Crystal record: Sr3In2O5Se (P4/mmm)

This crystal was derived from Ba3In2O5Se (P4/mmm; itself a constructed crystal) by replacing Ba by Sr.

Method
VASP relaxed the cell in PBEsol, with PBE PAW potentials (O, Se, Sr_sv, In_d), a 520 eV cutoff, Gaussian smearing of 0.02 eV. That geometry also served for the hybrid HSE06 (VASP). A copy was also relaxed with the machine-learned potential SevenNet-0.

Computing times, on virtual CPUs of a shared Intel Xeon server
Method | k-points | One run
PBEsol (VASP) | 6×6×2 | 1.9 min on 1 CPU
r2SCAN (VASP) | 6×6×2 | 2.6 min on 2 CPUs
SCAN0 (VASP) | 4×4×1 | 4.6 min on 6 CPUs
HSE06 (VASP) | 4×4×1 | 3.3 min on 6 CPUs
SevenNet-0 | n/a | under 1 s on 1 CPU
One run is the wall time to compute the 11-atom cell from scratch, at fixed geometry with those k-points, plus any analysis of its bands, orbitals and charges, which differs between methods.

A machine-learned potential finds that this structure, once disturbed, distorts and gains at least 26 meV per atom.

Structure
The crystal is tetragonal (P4/mmm). Its primitive cell in POSCAR format:
Sr3In2O5Se
1.0
4.1497 0 0
0 4.1497 0
0 0 11.0241
O Se In Sr
5 1 2 3
Direct
0.5 0.5 0
0 0.5 0.2112
0 0.5 0.7888
0.5 0 0.2112
0.5 0 0.7888
0.5 0.5 0.5
0.5 0.5 0.1883
0.5 0.5 0.8117
0 0 0
0 0 0.3431
0 0 0.6569

Properties
Property | Method and value
Band gap (eV) | PBEsol gives 0.77, HSE06 gives 1.97
Formation energy (eV/atom) | PBEsol gives −2.121, SevenNet-0 gives −2.055
Volume per atom (Å³) | PBEsol gives 17.26, SevenNet-0 gives 18.10
Bulk modulus (GPa) | PBEsol gives 85, SevenNet-0 gives 71
Harmonic-mean electron mass (m_e) | PBEsol gives 0.185

In PBEsol the gap is nearly direct; the valence edge is mainly Se p; the conduction edge is mainly In s and O s. SCAN0 typically makes a semiconductor's gap 0.7 eV too wide. The hybrid SCAN0 in the program VASP disagrees on the band gap, giving 2.97 eV.

Stability
At 0 K, PBEsol finds it unstable, with imaginary vibration at the zone centre (down to 94i cm⁻¹).